Relaxed structures: amorphous Ge30Sb21S49

A learned potential made each cell by melting and quenching, and DFT then relaxed it at 0 K.

A cell of the glass, with its volume free (Ge29S47Sb20), relaxed in r2SCAN+rVV10:
96
Lattice="13.5679 0 0 0 13.5679 0 0 0 13.5679" pbc="T T T"
Ge 9.884 12.546 0.394
Ge 2.478 3.868 0.465
S 10.405 6.065 0.578
S 7.402 4.613 0.927
Ge 11.287 4.076 1.17
Ge 6.294 12.55 1.221
Ge 11.473 0.7 1.314
S 4.442 2.784 1.415
S 9.896 2.343 1.494
Sb 4.471 6.907 1.67
S 2.734 12.016 1.904
Ge 8.654 6.134 1.985
S 8.442 11.933 1.954
Sb 1.726 5.781 2.164
S 7.858 8.173 2.224
S 12.626 10.717 2.211
Ge 1.616 0.415 2.271
Ge 6.085 3.958 2.585
Sb 11.271 8.657 2.602
S 4.388 9.086 2.805
S 12.703 4.162 2.868
Sb 2 9.826 2.883
Ge 3.299 1.94 3.346
Sb 12.813 0.166 3.602
S 5.448 5.742 3.713
S 7.016 2.371 3.821
Ge 5.593 11.924 3.93
S 9.294 5.671 4.025
S 12.888 7.526 4.142
Ge 5.329 0.878 4.311
Sb 2.61 4.264 4.452
Ge 8.069 7.641 4.561
S 10.094 9.392 4.689
Sb 11.917 2.726 4.752
S 1.778 10.748 5.188
Sb 9.365 12.545 5.419
Ge 0.831 2.707 5.735
S 1.648 0.619 5.756
Ge 3.981 11.095 5.768
S 7.12 11.409 5.823
Ge 11.624 8.116 5.853
Sb 2.447 7.33 6.061
Sb 5.018 8.618 6.211
S 8.753 1.131 6.429
S 5.092 0.852 6.58
S 5.044 4.696 6.783
S 13.064 5.44 6.853
S 10.23 6.736 6.947
Ge 0.219 12.929 7.27
S 12.454 9.458 7.371
S 12.136 1.095 7.618
S 10.079 11.723 7.606
Ge 5.208 2.733 7.722
Ge 1.088 4.139 7.742
Ge 8.502 4.598 7.739
Sb 1.269 9.222 7.884
Ge 8.752 8.546 8.082
Ge 6.632 12.117 8.087
Sb 3.246 5.704 8.284
Sb 3.973 11.882 8.376
Sb 8.872 0.079 8.647
Ge 11.699 5.869 8.774
S 7.408 6.641 8.866
S 7.052 2.677 9.086
S 10.186 4.064 9.108
Sb 4.772 9.174 9.061
S 1.342 0.111 9.346
S 3.649 2.477 9.32
Ge 13.196 1.526 9.496
S 7.02 10.211 9.466
S 0.936 7.457 9.686
S 0.259 3.639 9.819
S 10.13 8.448 10.145
S 12.649 10.795 10.145
Ge 5.411 2.584 10.696
Ge 10.313 10.834 10.693
Sb 8.528 6.706 11.105
S 11.841 0.883 11.159
S 2.383 10.49 11.522
Sb 3.005 5.032 11.587
Ge 1.482 8.453 11.616
Sb 0.49 12.092 11.615
S 5.411 0.639 11.702
S 5.437 4.508 11.807
Ge 7.53 10.285 12.106
S 8.872 13.45 12.185
S 6.902 8.031 12.264
S 3.295 7.346 12.414
S 12.51 3.912 12.888
Ge 12.827 1.696 13.028
S 13.411 8.236 13.149
S 10.617 10.462 13.089
S 5.668 11.034 13.169
Sb 1.854 1.315 13.295
Sb 7.159 1.217 13.355
Ge 12.91 10.43 13.513

A cell of the glass, with its volume free (Ge31S51Sb22), relaxed in r2SCAN+rVV10:
104
Lattice="13.9716 0 0 0 13.9716 0 0 0 13.9716" pbc="T T T"
S 11.959 6.36 0.115
S 4.841 13.508 0.314
S 6.905 8.546 0.432
S 12.493 3 0.49
Sb 2.044 11.172 0.619
Sb 7.116 12.62 0.579
Ge 12.836 9.716 0.993
S 10.745 13.869 1.14
S 7.911 2.004 1.613
Ge 0.553 2.267 1.618
S 4.375 3.095 1.609
S 1.075 4.698 1.948
Ge 12.509 7.51 2.035
Sb 10.961 4.251 2.105
Sb 9.603 9.933 2.064
S 13.362 11.454 2.262
Ge 10.041 1.643 2.464
Sb 5.09 7.841 2.796
S 10.445 7.785 2.959
Ge 13.248 5.406 3.099
Sb 4.839 10.725 3.06
Ge 5.485 2.474 3.468
Sb 11.265 11.887 3.516
S 2.504 0.306 3.576
S 13.226 1.803 3.551
S 5.983 0.336 3.699
S 2.83 7.31 3.888
S 6.825 4.164 4.009
S 9.465 0.544 4.346
Ge 2.243 4.897 4.369
S 0.003 8.953 4.53
Ge 0.657 0.566 4.747
Sb 7.244 10.812 4.703
Sb 7.138 7.881 4.941
S 10.169 4.093 5.072
S 0.113 5.52 5.154
Ge 4.221 0.158 5.258
S 4.152 2.604 5.347
S 13.711 12.589 5.362
Sb 3.159 11.026 5.485
Ge 1.993 8.594 5.598
S 10.899 10.585 5.642
Ge 9.323 2.161 5.886
Ge 12.328 8.952 6.032
Ge 6.05 3.9 6.221
S 11.074 7.104 6.151
Sb 12.285 3.421 6.374
Ge 5.455 10.432 6.734
S 5.56 8.139 6.817
S 0.793 1.384 6.864
S 7.335 2.048 6.864
S 2.769 5.144 7.051
S 10.783 1.752 7.505
Ge 0.202 13.206 7.492
Ge 1.906 7.12 7.646
S 13.436 9.363 7.954
Sb 8.355 5.394 8.167
Sb 11.509 5.714 8.16
S 8.547 12.874 8.343
Ge 2.252 12.063 8.4
Ge 5.56 5.677 8.517
S 9.137 9.267 8.483
S 12.211 13.02 8.643
Ge 13.669 7.185 8.697
S 3.233 0.129 8.806
Ge 2.678 3.468 8.801
S 3.085 8.198 9.253
Ge 8.029 10.99 9.412
S 5.023 3.527 9.51
Sb 5.389 10.705 9.451
Sb 7.406 0.519 9.82
Ge 8.454 7.508 9.775
S 8.671 3.923 10.129
Sb 12.478 11.121 10.157
S 1.015 11.6 10.511
Sb 4.832 13.301 10.496
Ge 11.878 1.87 10.622
S 2.048 4.875 10.728
Sb 5.989 7.647 10.726
S 13.898 7.553 10.907
Ge 2.15 7.145 11.017
S 0.164 1.476 11.148
S 12.116 4.228 11.259
S 10.116 7.24 11.31
Ge 10.007 5.033 11.497
S 8.979 11.135 11.508
Ge 4.223 4.234 11.667
Ge 0.278 13.345 11.851
Ge 8.221 13.225 12.11
S 12.292 12.45 12.333
S 6.505 2.344 12.442
S 3.214 2.263 12.456
Sb 6.356 10.286 12.738
Sb 10.361 0.733 12.809
S 3.703 9.976 12.941
Ge 13.604 4.851 13.349
Sb 5.893 6.445 13.312
S 0.472 9.714 13.409
Ge 8.479 2.531 13.517
S 9.067 4.703 13.52
Sb 3.181 7.584 13.52
S 1.687 13.389 13.565
Ge 4.851 1.725 13.859
S 10.864 9.957 13.96

A cell of the glass, with its volume free (Ge29S47Sb20), relaxed in r2SCAN+rVV10:
96
Lattice="13.6225 0 0 0 13.6225 0 0 0 13.6225" pbc="T T T"
S 4.272 2.341 0.076
S 13.044 4.681 0.436
Ge 5.777 0.578 0.501
Ge 1.588 11.772 0.594
Sb 4.373 8.804 0.685
Ge 10.853 5.007 0.793
Ge 9.652 10.784 0.951
S 8.542 12.728 1.024
S 2.52 5.54 1.408
S 5.644 6.672 1.53
S 7.109 1.992 1.721
S 5.787 10.356 1.939
S 11.676 11.33 1.85
Ge 0.458 5.67 2.18
S 4.514 13.37 2.222
Ge 3.686 1.888 2.26
S 13.544 7.846 2.338
S 1.504 1.542 2.612
Sb 9.302 8.618 2.57
S 10.162 4.706 2.855
Ge 3.919 6.1 3.249
Ge 6.907 7.547 3.243
Sb 11.773 2.95 3.536
S 3.221 8.431 3.459
Sb 6.813 0.554 3.728
S 9.491 0.917 3.816
S 13.593 4.661 4.096
Sb 11.97 7.788 4.208
Sb 5.283 9.489 4.212
Sb 11.806 10.736 4.243
Sb 5.072 2.941 4.307
S 7.374 5.633 4.352
S 2.765 12.183 4.368
Ge 2.004 0.68 4.621
Sb 8.956 10.517 4.754
S 0.121 0.271 5.719
S 3.279 2.057 5.801
Ge 9.778 1.431 5.917
S 11.237 3.123 5.929
Sb 1.042 11.583 6.013
S 2.271 5.563 6.074
S 9.22 8.441 6.131
Ge 0.436 7.173 6.198
S 5.196 7.654 6.568
Sb 7.122 6.079 6.769
S 5.645 13.093 6.795
S 7.958 2.242 6.905
S 10.608 13.253 6.979
S 5.423 4.314 7.327
Ge 0.701 4.165 7.477
S 12.699 5.836 7.451
Ge 3.979 6.011 7.489
S 12.173 9.751 7.498
Ge 4.48 11.104 7.467
S 1.698 8.475 7.651
Ge 10.085 9.248 8.044
S 2.425 12.179 7.955
Ge 7.133 0.465 8.08
S 8.557 10.755 8.708
Ge 9.195 12.93 8.677
Ge 0.128 9.052 9.124
Sb 0.389 1.377 9.305
S 10.168 7.396 9.361
S 6.614 7.741 9.444
Sb 12.746 12.49 9.562
Sb 3.171 0.978 9.793
S 1.493 4.835 9.831
S 6.287 1.506 9.877
S 10.928 2.227 9.878
Ge 3.425 5.975 9.903
S 5.04 11.109 9.908
Sb 12.444 7.072 10.435
Ge 0.972 10.935 10.532
S 8.216 4.895 10.561
Ge 5.217 8.915 10.679
Ge 9.801 0.45 10.786
S 3.156 8.027 10.87
Ge 3.138 12.09 10.962
Ge 10.812 4.272 11.091
Ge 8.256 7.265 11.153
S 4.532 4.663 11.324
Ge 12.831 2.481 11.462
Ge 7.674 1.212 11.678
Sb 2.58 3.089 11.766
Ge 11.447 12.6 11.856
Sb 10.004 10.294 12
S 6.24 9.017 12.624
S 0.566 10.133 12.612
Sb 7.633 3.795 12.674
Ge 7.08 12.574 12.767
S 1.197 0.079 12.975
Sb 12.099 8.563 12.953
S 3.698 11.598 13.073
S 10.083 3.214 13.163
S 9.912 6.759 13.534
Sb 12.539 0.699 13.553

A cell of the glass, with its volume free (Ge31S51Sb22), relaxed in r2SCAN+rVV10:
104
Lattice="14.106 0 0 0 14.106 0 0 0 14.106" pbc="T T T"
S 2.984 5.588 0.311
Ge 4.63 6.976 0.607
S 6.515 5.749 0.709
Sb 12.284 0.682 0.821
S 7.272 9.267 0.925
Sb 0.825 13.835 1.009
Ge 0.956 6.34 1.241
S 4.388 0.573 1.28
Ge 4.074 2.969 1.306
S 11.955 7.676 1.56
S 1.228 8.626 1.772
Sb 9.64 6.859 1.913
Sb 8.843 11.96 2.056
S 1.716 2.76 2.295
Ge 11.359 12.787 2.279
S 12.894 11.088 2.419
S 4.766 8.027 2.616
Ge 11.798 9.26 3.214
Ge 2.751 8.737 3.331
Ge 1.48 4.837 3.411
Sb 9.103 9.383 3.411
S 13.224 4.567 3.502
S 4.58 3.1 3.737
Sb 12.65 1.836 3.755
S 10.333 2.76 3.831
S 3.11 10.907 3.887
Sb 3.05 1.201 4.009
Sb 6.863 1.857 4.373
S 11.286 13.533 4.484
S 2.372 7.579 5.205
Ge 12.361 11.579 5.239
S 5.448 0.127 5.27
Ge 12.786 5.987 5.251
Ge 13.043 8.488 5.301
S 0.401 12.804 5.337
S 10.536 6.12 5.57
Ge 5.421 8.224 5.831
Ge 1.893 11.013 5.77
Ge 1.877 4.246 5.879
S 1.987 1.981 6.143
S 7.5 7.166 6.062
S 8.671 0.708 6.153
Sb 9.845 3.01 6.269
Ge 12.568 2.493 6.493
Sb 6.586 3.831 6.556
S 9.73 9.918 6.593
Ge 1.049 8.789 6.702
S 6.171 10.373 6.982
Ge 4.017 4.708 7.105
S 3.225 12.395 7.126
Sb 11.12 7.978 7.216
Ge 6.732 14.104 7.348
Sb 13.805 4.725 7.415
Ge 13.79 13.203 7.553
S 12.289 11.604 7.66
S 4.511 6.943 7.765
S 12.556 0.875 8.112
Ge 8.114 10.083 8.135
S 6.155 2.163 8.31
Sb 6.979 6.453 8.326
Ge 4.948 11.524 8.713
Ge 1.712 12.769 8.893
S 8.21 12.068 9.173
Sb 1.177 2.381 9.319
Ge 3.324 3.951 9.406
Ge 11.317 4.66 9.528
S 3.781 9.642 9.492
S 7.891 8.447 9.59
Ge 7.936 3.432 9.663
S 2.619 0.415 9.919
Sb 10.506 12.646 9.908
S 0.272 9.413 9.963
S 9.032 1.373 10.233
S 2.661 5.931 10.348
Ge 2.052 10.74 10.283
S 12.967 6.226 10.376
S 10.881 10.241 10.445
Ge 4.824 2.697 10.954
S 12.094 2.827 10.961
Ge 12.939 10.64 11.14
S 13.563 12.808 11.09
Sb 5.604 0.128 11.24
S 9.717 5.312 11.297
S 6.55 4.046 11.432
Ge 0.811 5.489 11.491
Sb 0.491 2.88 12.114
S 6.776 11.266 12.312
Ge 8.832 0.938 12.372
S 2.384 11.208 12.446
Ge 10.827 3.834 12.523
S 10.065 13.108 12.485
S 3.16 2.744 12.735
Sb 12.168 7.079 12.67
S 0.539 7.279 12.869
S 4.628 8.293 12.899
Sb 3.259 0.273 13.212
Ge 0.384 12.127 13.181
S 6.854 0.707 13.274
S 13 10.399 13.351
Sb 8.951 10.869 13.509
Sb 7.993 7.329 13.622
S 9.576 2.538 13.784
S 12.142 4.931 13.93
Sb 5.258 10.376 14.02

A cell of the glass, with its volume free (Ge29S47Sb20), relaxed in r2SCAN+rVV10:
96
Lattice="13.5515 0 0 0 13.5515 0 0 0 13.5515" pbc="T T T"
Ge 1.78 0.903 0.005
S 5.492 1.901 0.025
Sb 6.134 4.298 0.364
S 0.097 2.36 0.471
Ge 12.208 0.029 0.595
S 11.199 11.092 0.675
S 7.797 6.917 1.721
S 11.272 7.705 1.657
Sb 8.976 10.637 1.737
S 4.367 6.878 1.848
Sb 12.854 9.608 1.813
S 2.832 0.272 1.887
S 3.134 3.744 2.006
Ge 9.922 0.774 2.095
S 0.625 6.446 2.131
S 5.888 10.238 2.166
Sb 9.505 4.921 2.392
S 11.008 2.737 2.613
Ge 7.18 3.648 2.768
S 7.411 1.348 2.948
Ge 2.655 5.793 2.878
Ge 4.74 8.616 3.173
Ge 2.684 2.001 3.306
Ge 10.059 8.662 3.387
S 2.73 9.316 3.86
S 11.93 9.758 4.155
S 10.207 13.234 4.233
S 0.684 2.056 4.287
S 5.832 4.723 4.323
Sb 3.293 11.7 4.297
S 4.349 1.359 4.712
S 6.161 8.346 4.835
S 0.896 11.979 4.846
Ge 8.475 0.871 4.955
Ge 11.365 2.675 4.972
Sb 12.045 5.347 5.101
Ge 2.952 6.202 5.348
Sb 9.643 6.872 5.5
S 9.079 2.893 5.613
Ge 4.814 3.326 5.714
S 8.893 10.381 5.849
Ge 0.97 0.438 5.878
S 1.065 7.165 6.124
Ge 11.17 11.36 6.179
S 2.808 4.153 6.269
S 7.005 13.416 6.311
Ge 4.62 7.796 6.396
S 4.18 11.502 6.576
Ge 7.699 5.043 6.746
S 12.611 0.615 7.051
Ge 10.59 8.942 7.081
Ge 2.989 9.62 7.311
Ge 7.989 11.724 7.439
S 6.041 3.115 7.548
S 12.442 4.679 7.462
Sb 2.962 0.497 7.726
S 6.093 6.685 7.771
Sb 0.783 6.039 8.28
S 9.968 12.456 8.363
Sb 9.825 2.41 8.772
Ge 4.92 4.925 8.917
S 13.265 8.204 8.89
S 1.647 2.287 8.993
Sb 9.506 5.271 8.96
S 9.34 8.756 9.032
S 1.45 12.501 9.002
Ge 13.542 0.757 9.135
Ge 4.256 9.598 9.465
Ge 6.563 10.954 9.488
S 5.465 12.956 9.547
Ge 9.887 10.768 9.886
S 3.743 7.513 10.109
Sb 7.429 2.159 10.373
Ge 11.769 1.921 10.632
Sb 7.126 5.037 10.609
S 11.879 10.617 10.812
Sb 11.883 8.111 10.918
S 8.177 11.428 11.115
Sb 2.539 10.784 11.166
Ge 4.286 12.784 11.462
Sb 3.715 1.85 11.848
Sb 0.196 3.441 11.789
S 10.871 0.429 12.127
Ge 4.274 7.135 12.359
S 6.597 8.732 12.36
S 12.348 5.272 12.621
S 2.396 5.482 12.599
S 0.168 8.498 12.67
Sb 8.534 1.267 12.926
S 0.527 12.67 13.003
Sb 8.949 4.123 13.202
S 3.287 9.444 13.233
S 5.691 12.324 13.172
Ge 0.604 6.414 13.41
Sb 8.819 8.296 13.538
Ge 5.382 10.16 13.535

A cell of the glass, with its volume free (Ge31S51Sb22), relaxed in r2SCAN+rVV10:
104
Lattice="13.9823 0 0 0 13.9823 0 0 0 13.9823" pbc="T T T"
S 11.075 0.755 0.211
S 8.846 3.452 0.437
S 6.415 6.641 0.363
Ge 10.608 4.768 0.647
S 10.092 11.381 0.614
Sb 7.159 0.124 0.666
Ge 3.478 2.146 0.699
S 6.892 10.165 0.676
Sb 13.258 1.991 0.955
Ge 12.129 12.656 0.985
Ge 5.175 8.467 1.063
Ge 1.722 12.465 1.4
S 1.899 3.527 1.538
S 3.997 11.68 1.771
Sb 9.406 1.539 1.889
S 13.367 9.892 1.949
Ge 5.489 1.704 2.058
Sb 2.499 7.261 2.227
Sb 9.663 9.753 2.56
S 6.13 3.757 2.719
S 10.353 5.513 2.746
S 1.72 0.206 3.02
Sb 12.241 7.092 2.972
Sb 7.127 11.059 2.989
S 12.328 2.714 3.097
S 11.624 13.326 3.203
Sb 1.656 9.808 3.392
Ge 1.895 3.304 3.812
S 5.087 0.606 3.988
Sb 0.788 5.842 4.045
Ge 10.726 11.563 4.141
Sb 4.482 6.548 4.18
Ge 13.861 2.144 4.646
S 3.969 10.575 4.821
Sb 7.089 2.969 4.867
Sb 5.938 9.025 4.876
Ge 3.691 2.002 5.148
Sb 0.435 13.534 5.083
S 7.76 5.351 5.308
S 9.147 12.553 5.411
S 9.121 8.861 5.542
S 12.279 10.598 5.473
Sb 11.615 8.181 5.824
Sb 0.777 8.407 5.814
S 10.456 1.834 6.01
S 5.13 3.292 6.283
S 13.593 3.748 6.269
Ge 3.12 7.282 6.397
Ge 8.814 10.771 6.756
Ge 6.305 13.173 6.82
Ge 3.369 10.645 7.023
Sb 2.201 0.802 7.05
Ge 11.589 3.371 7.124
S 1.173 10.533 7.109
S 10.791 5.502 7.257
Ge 8.536 5.324 7.378
S 6.713 10.863 7.377
S 2.843 5.347 7.539
S 12.724 13.401 7.715
S 4.166 8.674 7.845
Ge 3.979 12.921 7.759
Ge 12.389 11.099 8.035
Sb 10.579 0.527 8.174
S 8.146 3.4 8.461
S 7.636 6.991 8.543
S 10.018 11.07 8.579
S 7.208 0.177 8.704
S 11.77 2.509 9.143
Ge 5.794 4.986 9.402
Sb 10.032 8.007 9.39
S 4.752 2.51 9.663
Ge 2.391 5.841 9.673
S 1.203 7.71 9.798
Sb 3.924 12.672 10.416
Ge 5.888 0.566 10.462
Ge 8.98 3.851 10.54
S 1.455 3.969 10.483
S 12.639 5.308 10.615
S 12.207 9.002 10.591
Ge 13.678 12.027 10.816
Ge 10.49 5.807 10.937
S 4.224 6.16 10.887
Sb 5.301 8.802 10.909
Ge 3.16 2.713 11.216
Ge 13.48 7.29 11.184
S 7.159 10.585 11.215
S 0.033 0.37 11.44
S 9.394 1.839 11.375
Ge 2.209 0.455 11.505
S 7.061 4.798 11.502
S 11.456 12.213 11.682
Sb 8.893 9.025 11.82
Ge 7.871 0.227 11.984
Ge 6.987 7.068 12.269
S 0.881 10.915 12.596
Ge 11.221 10.283 12.742
S 4.261 3.418 13.026
S 4.075 9.281 13.013
S 10.157 6.416 13.131
S 13.938 7.441 13.375
Sb 5.128 11.669 13.636
S 2.84 0.162 13.733
Ge 13.46 9.622 13.714
S 12.593 4.107 13.872
